Relaxed structures from a DFT study of the reaction O-H* + InEt3 → O-InEt2* + C2H6 (first ligand exchange) on hydroxylated wurtzite ZnO(0001), with 5.6 bridging OH per nm²

They can include metastable forms and reference structures, such as a clean host or a free molecule. Learned potentials proposed many of the starting structures, and made any amorphous part.

A slab (C6H27InO54Zn48), relaxed in r2SCAN+rVV10 with the first 54 atoms held:
136
Lattice="11.174 0 0 -5.587 9.677 0 0 0 30" pbc="T T F"
H 0.863 1.576 6
H 6.45 1.576 6
H 0.863 4.802 6
H 6.45 4.801 6
H 0.863 8.027 6
H 6.45 8.027 6
O 0.86 1.577 6.964
O 6.447 1.577 6.964
O 3.672 3.197 6.997
O 9.259 3.197 6.997
O 0.86 4.803 6.964
O 6.447 4.803 6.964
O -1.915 6.423 6.997
O 3.672 6.423 6.997
O 0.86 8.028 6.964
O 6.447 8.029 6.964
O -1.915 9.648 6.997
O 3.672 9.649 6.997
Zn 4.475 1.585 7.592
Zn 10.062 1.585 7.592
Zn 1.898 3.19 7.625
Zn 7.486 3.19 7.625
Zn -1.112 4.81 7.592
Zn 4.475 4.81 7.592
Zn -3.689 6.416 7.625
Zn 1.899 6.416 7.625
Zn -1.112 8.036 7.592
Zn 4.475 8.036 7.592
Zn -3.689 9.642 7.625
Zn 1.898 9.642 7.625
O 4.606 1.587 9.586
O 10.193 1.587 9.586
O 1.751 3.179 9.559
O 7.339 3.179 9.559
O -0.981 4.812 9.586
O 4.606 4.812 9.586
O 1.752 6.405 9.559
O 7.339 6.405 9.559
O -0.981 8.038 9.586
O 4.606 8.038 9.586
O -3.836 9.63 9.559
O 1.751 9.63 9.559
Zn 3.638 3.2 10.166
Zn 9.225 3.2 10.166
Zn -1.949 6.425 10.166
Zn 3.638 6.425 10.166
Zn -1.949 9.651 10.166
Zn 3.638 9.651 10.166
Zn 0.864 1.565 10.272
Zn 6.451 1.565 10.272
Zn 0.864 4.791 10.272
Zn 6.451 4.79 10.272
Zn 0.864 8.016 10.272
Zn 6.451 8.016 10.272
O 9.207 0.001 12.146
O 3.61 3.162 12.12
O 9.231 3.211 12.129
O 3.586 6.379 12.147
O -2.003 6.47 12.139
O -1.967 9.624 12.134
O 0.88 1.566 12.204
O 6.497 1.604 12.225
O 0.89 4.794 12.224
O 6.432 4.796 12.218
O 6.409 7.98 12.189
O 0.873 8.037 12.292
Zn 4.576 1.57 12.709
Zn -1.029 4.855 12.689
Zn 4.524 8.017 12.71
Zn 10.177 1.608 12.777
Zn 4.541 4.76 12.783
Zn -1.049 8.037 12.834
Zn -3.828 9.59 12.81
Zn 7.402 0.003 12.907
Zn 1.807 3.16 12.909
Zn 7.419 3.239 12.892
Zn 1.788 6.389 12.932
Zn 7.344 6.405 12.924
O 4.656 1.479 14.635
O -1.015 4.985 14.604
O 4.386 8.006 14.633
O -0.937 1.667 14.725
O 4.451 4.656 14.717
O -3.886 9.44 14.734
O -1.04 8.093 14.837
O 1.797 3.127 14.866
O 7.524 3.31 14.864
O 7.274 6.388 14.875
O 7.432 0.08 14.959
O 1.748 6.381 15.002
Zn 3.535 0.031 15.316
Zn 0.85 8.103 15.306
Zn 9.379 0.036 15.352
Zn 6.435 1.763 15.373
Zn -1.761 3.321 15.353
Zn 0.75 4.682 15.396
Zn 3.695 6.332 15.36
Zn -2.026 6.457 15.432
Zn 3.699 2.984 15.54
Zn 6.185 7.956 15.533
Zn 0.919 1.412 15.554
Zn 6.257 4.798 15.593
O 2.789 1.394 16.681
O 5.543 3.095 16.698
O 5.248 6.393 16.699
O 5.355 9.635 16.69
O -0.441 3.808 16.844
H -0.177 9.179 16.967
O -1.815 6.168 17.337
H 0.806 7.682 17.317
H -1.33 5.323 17.414
H -0.128 3.187 17.51
H 2.847 1.193 17.62
H 5.312 9.544 17.647
H 5.577 3.026 17.656
H 5.19 6.46 17.656
C 0.356 8.605 17.738
H 7.768 0.175 17.756
H -3.515 8.756 17.904
C 1.403 9.466 18.431
H 0.769 5.156 18.815
H 6.524 0.658 18.903
In -1.286 7.582 18.906
C -3.27 8.525 18.949
H 6.911 6.594 19.023
H 1.913 8.913 19.224
H 5.833 7.936 19.439
C -4.31 7.564 19.528
H -3.279 9.477 19.491
H 1.685 6.445 19.58
C 0.947 5.66 19.771
H 1.424 4.93 20.436
C -0.347 6.233 20.353
H -1.054 5.43 20.579
H -4.137 7.377 20.591
H -0.149 6.746 21.297

A slab (C6H27InO54Zn48), relaxed in r2SCAN+rVV10 with the first 54 atoms held:
136
Lattice="11.174 0 0 -5.587 9.677 0 0 0 30" pbc="T T F"
H 0.863 1.576 6
H 6.45 1.576 6
H 0.863 4.802 6
H 6.45 4.801 6
H 0.863 8.027 6
H 6.45 8.027 6
O 0.86 1.577 6.964
O 6.447 1.577 6.964
O 3.672 3.197 6.997
O 9.259 3.197 6.997
O 0.86 4.803 6.964
O 6.447 4.803 6.964
O -1.915 6.423 6.997
O 3.672 6.423 6.997
O 0.86 8.028 6.964
O 6.447 8.029 6.964
O -1.915 9.648 6.997
O 3.672 9.649 6.997
Zn 4.475 1.585 7.592
Zn 10.062 1.585 7.592
Zn 1.898 3.19 7.625
Zn 7.486 3.19 7.625
Zn -1.112 4.81 7.592
Zn 4.475 4.81 7.592
Zn -3.689 6.416 7.625
Zn 1.899 6.416 7.625
Zn -1.112 8.036 7.592
Zn 4.475 8.036 7.592
Zn -3.689 9.642 7.625
Zn 1.898 9.642 7.625
O 4.606 1.587 9.586
O 10.193 1.587 9.586
O 1.751 3.179 9.559
O 7.339 3.179 9.559
O -0.981 4.812 9.586
O 4.606 4.812 9.586
O 1.752 6.405 9.559
O 7.339 6.405 9.559
O -0.981 8.038 9.586
O 4.606 8.038 9.586
O -3.836 9.63 9.559
O 1.751 9.63 9.559
Zn 3.638 3.2 10.166
Zn 9.225 3.2 10.166
Zn -1.949 6.425 10.166
Zn 3.638 6.425 10.166
Zn -1.949 9.651 10.166
Zn 3.638 9.651 10.166
Zn 0.864 1.565 10.272
Zn 6.451 1.565 10.272
Zn 0.864 4.791 10.272
Zn 6.451 4.79 10.272
Zn 0.864 8.016 10.272
Zn 6.451 8.016 10.272
O 3.604 3.17 12.12
O 9.223 3.204 12.126
O 3.596 6.383 12.142
O -2.002 6.469 12.141
O -1.979 9.64 12.128
O 3.622 9.67 12.145
O 0.878 1.567 12.206
O 6.491 1.601 12.223
O 0.888 4.786 12.221
O 6.442 4.805 12.226
O 6.421 7.971 12.198
O 0.874 8.032 12.289
Zn 4.57 1.579 12.711
Zn -1.031 4.846 12.681
Zn 4.534 8.017 12.719
Zn 10.173 1.605 12.774
Zn 4.545 4.762 12.779
Zn -1.058 8.054 12.797
Zn -3.834 9.592 12.822
Zn 7.403 0.005 12.902
Zn 1.805 3.158 12.922
Zn 7.412 3.233 12.895
Zn 1.798 6.375 12.91
Zn 7.356 6.404 12.958
O 4.64 1.507 14.632
O -1.028 4.959 14.593
O 4.405 8.001 14.643
O 10.219 1.651 14.719
O 4.454 4.668 14.71
O -3.887 9.45 14.747
O -1.038 8.152 14.795
O 1.781 3.134 14.882
O 7.502 3.288 14.868
O 7.336 6.387 14.933
O 7.409 0.042 14.95
O 1.756 6.37 14.975
Zn 0.83 8.048 15.189
Zn 3.533 0.061 15.332
Zn -1.785 3.303 15.349
Zn 9.363 0.023 15.358
Zn 6.413 1.743 15.398
Zn 0.727 4.689 15.415
Zn 3.698 6.334 15.372
Zn -1.959 6.487 15.422
Zn 3.687 3.005 15.55
Zn 0.898 1.419 15.562
Zn 6.254 4.791 15.591
Zn 6.199 7.964 15.564
O 2.784 1.405 16.701
O 5.523 3.127 16.699
O 5.261 6.394 16.698
O 5.352 9.643 16.695
O -0.495 3.763 16.849
H 0.125 9.665 16.903
O -0.972 6.445 17.104
H -0.853 5.498 17.314
H -0.211 3.133 17.519
H 2.904 1.264 17.645
H 2.491 8.934 17.622
H 5.551 3.017 17.653
H 5.165 6.42 17.654
H 5.277 9.561 17.65
H 7.904 1.01 17.766
H 1.542 5.141 17.842
H -3.384 8.527 17.831
H 2.53 6.598 17.857
C 0.419 9.551 17.958
C 7.515 0.047 18.134
H -3.494 6.819 18.227
H 5.471 0.68 18.476
C 2.112 5.81 18.497
C -3.502 7.821 18.665
In -0.406 7.657 18.835
H 2.961 5.227 18.88
H -4.508 7.991 19.075
H 2.209 9.657 19.188
C 1.229 6.388 19.603
C -2.4 7.985 19.71
H -2.43 8.991 20.14
H 0.815 5.579 20.211
H 1.835 6.997 20.282
H -2.565 7.291 20.538

A slab (C6H27InO54Zn48), relaxed in r2SCAN+rVV10 with the first 54 atoms held:
136
Lattice="11.174 0 0 -5.587 9.677 0 0 0 30" pbc="T T F"
H 0.863 1.576 6
H 6.45 1.576 6
H 0.863 4.802 6
H 6.45 4.801 6
H 0.863 8.027 6
H 6.45 8.027 6
O 0.86 1.577 6.964
O 6.447 1.577 6.964
O 3.672 3.197 6.997
O 9.259 3.197 6.997
O 0.86 4.803 6.964
O 6.447 4.803 6.964
O -1.915 6.423 6.997
O 3.672 6.423 6.997
O 0.86 8.028 6.964
O 6.447 8.029 6.964
O -1.915 9.648 6.997
O 3.672 9.649 6.997
Zn 4.475 1.585 7.592
Zn 10.062 1.585 7.592
Zn 1.898 3.19 7.625
Zn 7.486 3.19 7.625
Zn -1.112 4.81 7.592
Zn 4.475 4.81 7.592
Zn -3.689 6.416 7.625
Zn 1.899 6.416 7.625
Zn -1.112 8.036 7.592
Zn 4.475 8.036 7.592
Zn -3.689 9.642 7.625
Zn 1.898 9.642 7.625
O 4.606 1.587 9.586
O 10.193 1.587 9.586
O 1.751 3.179 9.559
O 7.339 3.179 9.559
O -0.981 4.812 9.586
O 4.606 4.812 9.586
O 1.752 6.405 9.559
O 7.339 6.405 9.559
O -0.981 8.038 9.586
O 4.606 8.038 9.586
O -3.836 9.63 9.559
O 1.751 9.63 9.559
Zn 3.638 3.2 10.166
Zn 9.225 3.2 10.166
Zn -1.949 6.425 10.166
Zn 3.638 6.425 10.166
Zn -1.949 9.651 10.166
Zn 3.638 9.651 10.166
Zn 0.864 1.565 10.272
Zn 6.451 1.565 10.272
Zn 0.864 4.791 10.272
Zn 6.451 4.79 10.272
Zn 0.864 8.016 10.272
Zn 6.451 8.016 10.272
O 3.612 3.162 12.116
O 9.231 3.213 12.125
O 3.575 6.381 12.146
O -1.954 9.607 12.147
O 3.604 9.672 12.145
O 0.886 1.555 12.201
O 6.493 1.597 12.224
O 0.892 4.8 12.222
O 6.435 4.807 12.218
O -1.99 6.499 12.157
O 6.407 7.982 12.194
O 0.869 8.031 12.272
Zn 4.573 1.566 12.698
Zn 10.174 1.597 12.745
Zn -1.028 4.864 12.664
Zn 4.516 8.015 12.701
Zn 4.536 4.768 12.767
Zn -3.815 9.584 12.814
Zn 1.804 3.162 12.887
Zn 7.41 3.234 12.868
Zn 7.352 6.412 12.924
Zn -1.007 8.05 12.898
Zn 1.792 9.654 12.933
Zn 1.776 6.407 12.959
O 4.635 1.499 14.627
O -1.029 4.971 14.583
O 4.389 8 14.63
O -0.932 1.652 14.693
O 4.454 4.664 14.702
O -3.861 9.436 14.744
O 1.786 3.123 14.842
O 7.507 3.315 14.843
O 7.405 0.075 14.944
O 7.293 6.397 14.891
O -0.964 8.122 14.937
O 1.741 6.365 14.998
Zn 3.555 0.046 15.339
Zn 9.355 0.041 15.307
Zn 6.425 1.759 15.324
Zn -1.779 3.297 15.298
Zn 0.743 4.677 15.346
Zn 3.679 6.325 15.348
Zn -2.002 6.477 15.381
Zn 0.915 1.413 15.53
Zn 3.685 3.005 15.524
Zn 6.179 7.967 15.521
Zn 6.252 4.798 15.573
Zn 0.878 8.077 15.664
O 2.769 1.437 16.676
O 5.533 3.112 16.686
O 5.248 6.394 16.698
O 5.343 9.642 16.677
O -0.48 3.744 16.808
H 2.691 8.293 16.894
H -1.226 5.223 17.274
O -1.557 6.151 17.268
H 6.882 0.832 17.493
H -0.184 3.106 17.464
H 2.849 1.306 17.624
H 5.562 3.043 17.644
C 1.836 8.381 17.585
H 5.269 9.542 17.63
H 5.165 6.401 17.655
H 1.729 4.64 17.772
H -3.178 8.311 17.761
C 7.377 0.121 18.161
H 4.41 0.096 18.339
H 8.378 0.522 18.363
H 2.166 7.688 18.368
In -0.209 7.244 18.478
H 2.832 5.746 18.581
C 2.03 5.022 18.754
C -2.959 8.598 18.794
C -1.482 8.942 18.984
H -3.621 9.438 19.042
H 6.822 0.155 19.102
H 2.479 4.18 19.294
H -3.26 7.753 19.417
C 0.849 5.626 19.512
H 0.087 4.862 19.693
H -1.283 9.257 20.012
H 1.173 5.98 20.495

A slab (C6H27InO54Zn48), relaxed in r2SCAN+rVV10 with the first 54 atoms held:
136
Lattice="11.174 0 0 -5.587 9.677 0 0 0 30" pbc="T T F"
H 0.863 1.576 6
H 6.45 1.576 6
H 0.863 4.802 6
H 6.45 4.802 6
H 0.863 8.027 6
H 6.45 8.027 6
O 0.86 1.577 6.964
O 6.447 1.577 6.964
O 3.672 3.197 6.997
O 9.259 3.197 6.997
O 0.86 4.803 6.964
O 6.447 4.803 6.964
O -1.915 6.423 6.997
O 3.672 6.423 6.997
O 0.86 8.028 6.964
O 6.447 8.029 6.964
O -1.915 9.648 6.997
O 3.672 9.648 6.997
Zn 4.475 1.585 7.592
Zn 10.062 1.585 7.592
Zn 1.898 3.19 7.626
Zn 7.486 3.19 7.626
Zn -1.112 4.81 7.592
Zn 4.475 4.81 7.592
Zn -3.688 6.416 7.626
Zn 1.898 6.416 7.626
Zn -1.112 8.036 7.592
Zn 4.475 8.036 7.592
Zn -3.688 9.642 7.626
Zn 1.898 9.642 7.626
O 4.606 1.587 9.586
O 10.193 1.587 9.586
O 1.752 3.179 9.559
O 7.339 3.179 9.559
O -0.981 4.812 9.586
O 4.606 4.812 9.586
O 1.752 6.405 9.559
O 7.339 6.405 9.559
O -0.981 8.038 9.586
O 4.606 8.038 9.586
O -3.836 9.63 9.559
O 1.752 9.63 9.559
Zn 3.638 3.2 10.166
Zn 9.225 3.2 10.166
Zn -1.949 6.425 10.166
Zn 3.638 6.425 10.166
Zn -1.949 9.651 10.166
Zn 3.638 9.651 10.166
Zn 0.864 1.565 10.272
Zn 6.451 1.565 10.272
Zn 0.864 4.791 10.272
Zn 6.451 4.79 10.272
Zn 0.864 8.016 10.272
Zn 6.451 8.016 10.272
O 3.593 3.189 12.131
O 9.169 3.204 12.125
O -2.02 6.427 12.117
O 3.568 6.421 12.139
O -1.979 9.641 12.121
O 3.608 9.663 12.127
O 0.886 1.557 12.234
O 6.476 1.59 12.224
O 0.895 4.794 12.245
O 6.455 4.789 12.228
O 0.896 8.026 12.236
O 6.454 8.009 12.218
Zn 4.568 1.578 12.696
Zn 10.141 1.607 12.701
Zn -1.04 4.822 12.671
Zn 4.549 4.812 12.706
Zn -1.027 8.018 12.687
Zn 4.548 8.033 12.698
Zn 1.796 3.165 12.927
Zn -3.786 9.6 12.907
Zn 1.797 9.66 12.919
Zn 7.372 3.197 12.974
Zn 1.774 6.416 12.973
Zn 7.351 6.401 12.951
O 4.544 1.567 14.624
O 10.15 1.671 14.64
O 4.472 4.819 14.633
O -1.043 4.874 14.585
O -1.03 7.999 14.608
O 4.496 8.054 14.624
O 7.428 0.019 14.906
O 7.319 6.397 14.932
O -3.743 9.557 14.895
O 1.801 3.107 14.968
O 7.398 3.212 14.97
O 1.731 6.416 15.045
Zn 9.318 0.03 15.316
Zn 3.729 3.174 15.343
Zn -1.959 6.443 15.349
Zn -1.835 9.615 15.327
Zn 0.762 1.453 15.41
Zn -1.867 3.279 15.371
Zn 0.716 4.724 15.43
Zn 3.683 6.445 15.363
Zn 0.717 8.111 15.488
Zn 6.291 1.601 15.582
Zn 6.232 4.808 15.605
Zn 6.243 8.006 15.594
O 10.893 0.064 16.646
O -0.2 9.602 16.647
O 5.293 3.201 16.699
O 5.238 6.454 16.712
O -0.476 3.716 16.817
O -0.932 6.451 17.031
H -0.808 5.502 17.229
H -3.199 8.462 17.194
H 10.866 0.025 17.606
H -0.25 3.194 17.592
H -0.262 9.476 17.601
H 5.211 3.222 17.657
H 5.133 6.478 17.667
H 1.625 7.883 17.763
H 8.201 4.645 17.897
H 3.487 0.913 18.077
H 1.734 1.071 18.086
C -3.133 8.671 18.275
C 2.572 0.497 18.513
H -4.069 8.289 18.701
H 6.98 5.487 18.841
C 1.643 7.603 18.825
C 7.846 4.821 18.92
H 1.645 6.509 18.851
In -1.5 7.333 18.966
H 2.609 7.943 19.221
H 7.478 3.856 19.295
H 0.471 9.286 19.53
H 2.601 0.731 19.58
C 0.452 8.19 19.585
C -2.231 5.427 19.798
H -1.386 4.735 19.875
H 0.551 7.96 20.65
H -2.601 5.57 20.817

A slab (C4H21InO54Zn48), relaxed in r2SCAN+rVV10 with the first 54 atoms held:
128
Lattice="11.174 0 0 -5.587 9.677 0 0 0 30" pbc="T T F"
H 0.863 1.576 6
H 6.45 1.576 6
H 0.863 4.802 6
H 6.45 4.801 6
H 0.863 8.027 6
H 6.45 8.027 6
O 0.86 1.577 6.964
O 6.447 1.577 6.964
O 3.672 3.197 6.997
O 9.259 3.197 6.997
O 0.86 4.803 6.964
O 6.447 4.803 6.964
O -1.915 6.423 6.997
O 3.672 6.423 6.997
O 0.86 8.028 6.964
O 6.447 8.029 6.964
O -1.915 9.648 6.997
O 3.672 9.649 6.997
Zn 4.475 1.585 7.592
Zn 10.062 1.585 7.592
Zn 1.898 3.19 7.625
Zn 7.486 3.19 7.625
Zn -1.112 4.81 7.592
Zn 4.475 4.81 7.592
Zn -3.689 6.416 7.625
Zn 1.899 6.416 7.625
Zn -1.112 8.036 7.592
Zn 4.475 8.036 7.592
Zn -3.689 9.642 7.625
Zn 1.898 9.642 7.625
O 4.606 1.587 9.586
O 10.193 1.587 9.586
O 1.751 3.179 9.559
O 7.339 3.179 9.559
O -0.981 4.812 9.586
O 4.606 4.812 9.586
O 1.752 6.405 9.559
O 7.339 6.405 9.559
O -0.981 8.038 9.586
O 4.606 8.038 9.586
O -3.836 9.63 9.559
O 1.751 9.63 9.559
Zn 3.638 3.2 10.166
Zn 9.225 3.2 10.166
Zn -1.949 6.425 10.166
Zn 3.638 6.425 10.166
Zn -1.949 9.651 10.166
Zn 3.638 9.651 10.166
Zn 0.864 1.565 10.272
Zn 6.451 1.565 10.272
Zn 0.864 4.791 10.272
Zn 6.451 4.79 10.272
Zn 0.864 8.016 10.272
Zn 6.451 8.016 10.272
O 9.211 -0.001 12.13
O 3.585 3.191 12.131
O 9.168 3.203 12.135
O -2.027 6.42 12.107
O 3.563 6.423 12.142
O -1.972 9.638 12.117
O 0.892 1.551 12.244
O 6.476 1.597 12.22
O 0.887 4.796 12.25
O 6.448 4.774 12.228
O 0.908 8.035 12.235
O 6.451 8.011 12.218
Zn 4.569 1.581 12.689
Zn 10.149 1.618 12.724
Zn -1.048 4.825 12.682
Zn 4.544 4.812 12.704
Zn -1.024 8.008 12.664
Zn 4.543 8.034 12.695
Zn 1.79 3.168 12.931
Zn 7.345 6.391 12.928
Zn -3.77 9.59 12.908
Zn 1.808 9.676 12.905
Zn 7.371 3.189 13
Zn 1.766 6.418 12.979
O 4.532 1.572 14.609
O 4.454 4.822 14.634
O -1.062 4.901 14.598
O -1.017 7.942 14.573
O 4.488 8.061 14.625
O 10.186 1.703 14.675
O 7.469 0.062 14.888
O 7.288 6.378 14.898
O -3.704 9.52 14.904
O 1.785 3.113 14.982
O 7.395 3.196 14.997
O 1.714 6.428 15.058
Zn 9.35 0.051 15.317
Zn 3.719 3.169 15.331
Zn -1.776 9.582 15.328
Zn 0.811 1.419 15.393
Zn -1.865 3.305 15.397
Zn 0.693 4.731 15.443
Zn 3.675 6.45 15.367
Zn -1.992 6.45 15.357
Zn 0.743 8.184 15.429
Zn 6.25 7.98 15.55
Zn 6.247 1.543 15.639
Zn 6.223 4.785 15.579
O -0.217 9.51 16.643
O 10.949 0.044 16.654
O 5.272 3.177 16.702
O 5.25 6.442 16.708
O -0.515 3.872 16.879
O -1.408 6.612 17.228
H 3.062 1.381 17.416
H -0.184 3.256 17.541
H -1.075 5.741 17.497
H 10.908 0.024 17.614
H 5.139 3.171 17.654
H 5.141 6.489 17.662
H 1.855 6.803 17.715
H 2.287 8.51 17.819
H -3.511 8.742 17.895
In -0.89 8.42 18.331
C 2.633 1.102 18.386
H 1.604 1.488 18.407
C 2.079 7.615 18.418
C -2.885 9.273 18.623
H 3.013 7.346 18.928
H 3.198 1.659 19.139
C 0.926 7.848 19.394
H -3.273 9.015 19.612
H 0.723 6.944 19.973
H 1.184 8.631 20.112

A slab (C4H21InO54Zn48), relaxed in r2SCAN+rVV10 with the first 54 atoms held:
128
Lattice="11.174 0 0 -5.587 9.677 0 0 0 30" pbc="T T F"
H 0.863 1.576 6
H 6.45 1.576 6
H 0.863 4.802 6
H 6.45 4.801 6
H 0.863 8.027 6
H 6.45 8.027 6
O 0.86 1.577 6.964
O 6.447 1.577 6.964
O 3.672 3.197 6.997
O 9.259 3.197 6.997
O 0.86 4.803 6.964
O 6.447 4.803 6.964
O -1.915 6.423 6.997
O 3.672 6.423 6.997
O 0.86 8.028 6.964
O 6.447 8.029 6.964
O -1.915 9.648 6.997
O 3.672 9.649 6.997
Zn 4.475 1.585 7.592
Zn 10.062 1.585 7.592
Zn 1.898 3.19 7.625
Zn 7.486 3.19 7.625
Zn -1.112 4.81 7.592
Zn 4.475 4.81 7.592
Zn -3.689 6.416 7.625
Zn 1.899 6.416 7.625
Zn -1.112 8.036 7.592
Zn 4.475 8.036 7.592
Zn -3.689 9.642 7.625
Zn 1.898 9.642 7.625
O 4.606 1.587 9.586
O 10.193 1.587 9.586
O 1.751 3.179 9.559
O 7.339 3.179 9.559
O -0.981 4.812 9.586
O 4.606 4.812 9.586
O 1.752 6.405 9.559
O 7.339 6.405 9.559
O -0.981 8.038 9.586
O 4.606 8.038 9.586
O -3.836 9.63 9.559
O 1.751 9.63 9.559
Zn 3.638 3.2 10.166
Zn 9.225 3.2 10.166
Zn -1.949 6.425 10.166
Zn 3.638 6.425 10.166
Zn -1.949 9.651 10.166
Zn 3.638 9.651 10.166
Zn 0.864 1.565 10.272
Zn 6.451 1.565 10.272
Zn 0.864 4.791 10.272
Zn 6.451 4.79 10.272
Zn 0.864 8.016 10.272
Zn 6.451 8.016 10.272
O 3.585 3.19 12.13
O 9.167 3.203 12.135
O -2.027 6.42 12.108
O 3.562 6.423 12.142
O -1.972 9.638 12.114
O 3.623 9.674 12.13
O 0.891 1.55 12.245
O 6.476 1.596 12.22
O 0.887 4.796 12.25
O 6.449 4.777 12.23
O 0.907 8.035 12.234
O 6.452 8.01 12.219
Zn 4.569 1.578 12.689
Zn 10.147 1.616 12.721
Zn -1.048 4.825 12.679
Zn 4.543 4.811 12.702
Zn -1.025 8.01 12.665
Zn 4.545 8.034 12.696
Zn 1.791 3.169 12.929
Zn 7.347 6.392 12.936
Zn -3.768 9.589 12.908
Zn 1.808 9.675 12.907
Zn 7.368 3.19 12.998
Zn 1.765 6.419 12.98
O 4.532 1.57 14.607
O 4.452 4.817 14.632
O -1.065 4.898 14.596
O -1.02 7.951 14.573
O 4.489 8.057 14.626
O 10.178 1.697 14.673
O 7.468 0.059 14.889
O 7.293 6.381 14.91
O -3.701 9.521 14.902
O 1.782 3.112 14.982
O 7.389 3.197 14.995
O 1.711 6.425 15.056
Zn 9.349 0.045 15.316
Zn 3.718 3.163 15.328
Zn -1.779 9.586 15.344
Zn 0.806 1.417 15.376
Zn -1.872 3.302 15.393
Zn 0.687 4.728 15.445
Zn 3.671 6.446 15.364
Zn -1.982 6.453 15.356
Zn 0.739 8.182 15.431
Zn 6.245 1.544 15.641
Zn 6.219 4.785 15.577
Zn 6.248 7.981 15.562
O -0.217 9.518 16.647
O 10.966 0.039 16.651
O 5.266 3.169 16.703
O 5.237 6.432 16.704
O -0.525 3.857 16.875
O -1.323 6.622 17.203
H -0.206 3.237 17.537
H -1.042 5.74 17.494
H 10.935 0.013 17.611
H 5.146 3.153 17.656
H 5.129 6.483 17.658
H 1.947 6.912 17.659
H 2.317 8.63 17.798
H -3.192 9.663 17.841
H -3.874 7.274 18.335
In -0.843 8.422 18.344
C 2.151 7.714 18.378
C -2.859 9.153 18.755
H 3.101 7.468 18.868
C -3.831 8.033 19.121
H 6.321 8.398 19.288
C 1.002 7.879 19.371
H 2.765 0.238 19.538
H 0.837 6.951 19.925
H -3.528 7.521 20.038
H 1.241 8.647 20.111

A slab (C4H21InO54Zn48), relaxed in r2SCAN+rVV10 with the first 54 atoms held:
128
Lattice="11.174 0 0 -5.587 9.677 0 0 0 30" pbc="T T F"
H 0.863 1.576 6
H 6.45 1.576 6
H 0.863 4.802 6
H 6.45 4.801 6
H 0.863 8.027 6
H 6.45 8.027 6
O 0.86 1.577 6.964
O 6.447 1.577 6.964
O 3.672 3.197 6.997
O 9.259 3.197 6.997
O 0.86 4.803 6.964
O 6.447 4.803 6.964
O -1.915 6.423 6.997
O 3.672 6.423 6.997
O 0.86 8.028 6.964
O 6.447 8.029 6.964
O -1.915 9.648 6.997
O 3.672 9.649 6.997
Zn 4.475 1.585 7.592
Zn 10.062 1.585 7.592
Zn 1.898 3.19 7.625
Zn 7.486 3.19 7.625
Zn -1.112 4.81 7.592
Zn 4.475 4.81 7.592
Zn -3.689 6.416 7.625
Zn 1.899 6.416 7.625
Zn -1.112 8.036 7.592
Zn 4.475 8.036 7.592
Zn -3.689 9.642 7.625
Zn 1.898 9.642 7.625
O 4.606 1.587 9.586
O 10.193 1.587 9.586
O 1.751 3.179 9.559
O 7.339 3.179 9.559
O -0.981 4.812 9.586
O 4.606 4.812 9.586
O 1.752 6.405 9.559
O 7.339 6.405 9.559
O -0.981 8.038 9.586
O 4.606 8.038 9.586
O -3.836 9.63 9.559
O 1.751 9.63 9.559
Zn 3.638 3.2 10.166
Zn 9.225 3.2 10.166
Zn -1.949 6.425 10.166
Zn 3.638 6.425 10.166
Zn -1.949 9.651 10.166
Zn 3.638 9.651 10.166
Zn 0.864 1.565 10.272
Zn 6.451 1.565 10.272
Zn 0.864 4.791 10.272
Zn 6.451 4.79 10.272
Zn 0.864 8.016 10.272
Zn 6.451 8.016 10.272
O 3.584 3.188 12.132
O 9.168 3.206 12.135
O -2.026 6.42 12.106
O 3.565 6.423 12.143
O -1.971 9.638 12.115
O 3.629 9.676 12.129
O 0.894 1.55 12.245
O 6.473 1.599 12.219
O 6.446 4.773 12.227
O 0.908 8.034 12.235
O 6.451 8.013 12.217
O 0.887 4.795 12.251
Zn 4.567 1.578 12.698
Zn 10.15 1.62 12.722
Zn -1.049 4.827 12.687
Zn 4.543 4.808 12.706
Zn -1.026 8.009 12.665
Zn 4.545 8.034 12.7
Zn 7.398 0.003 12.894
Zn 1.79 3.168 12.934
Zn 7.345 6.391 12.924
Zn -3.767 9.589 12.911
Zn 7.37 3.19 12.999
Zn 1.769 6.416 12.977
O 4.527 1.562 14.617
O 4.449 4.812 14.635
O -1.065 4.911 14.603
O -1.019 7.943 14.573
O 4.489 8.056 14.631
O 10.184 1.71 14.672
O 7.477 0.069 14.873
O 7.282 6.378 14.89
O -3.701 9.517 14.903
O 1.781 3.115 14.989
O 7.391 3.197 14.996
O 1.717 6.429 15.059
Zn 9.358 0.053 15.316
Zn 3.716 3.16 15.34
Zn 0.811 1.419 15.387
Zn -1.87 3.311 15.397
Zn 3.677 6.443 15.371
Zn -1.999 6.461 15.362
Zn 0.754 8.188 15.392
Zn -1.777 9.576 15.36
Zn 0.689 4.734 15.452
Zn 6.248 1.54 15.638
Zn 6.221 4.782 15.575
Zn 6.253 7.976 15.55
O 10.964 0.051 16.647
O -0.203 9.495 16.638
O 5.269 3.163 16.707
O 5.253 6.425 16.707
O -0.533 3.887 16.884
O -1.513 6.617 17.264
H -1.176 5.734 17.493
H 2.463 9.014 17.516
H 10.886 0.062 17.605
H -0.211 3.283 17.559
H 5.152 3.158 17.661
H 5.145 6.432 17.662
H -3.383 9.618 17.675
H 1.577 6.617 17.848
H 3.35 1.24 17.99
In -0.519 8.25 18.329
H 3.588 8.002 18.421
C 2.585 8.444 18.446
C 2.694 0.508 18.474
C 1.482 7.4 18.611
H 1.905 1.068 18.995
H 2.572 9.177 19.257
C -2.113 9.265 19.412
H 1.56 6.9 19.579
H -2.767 8.506 19.847
H 3.902 0.154 20.243
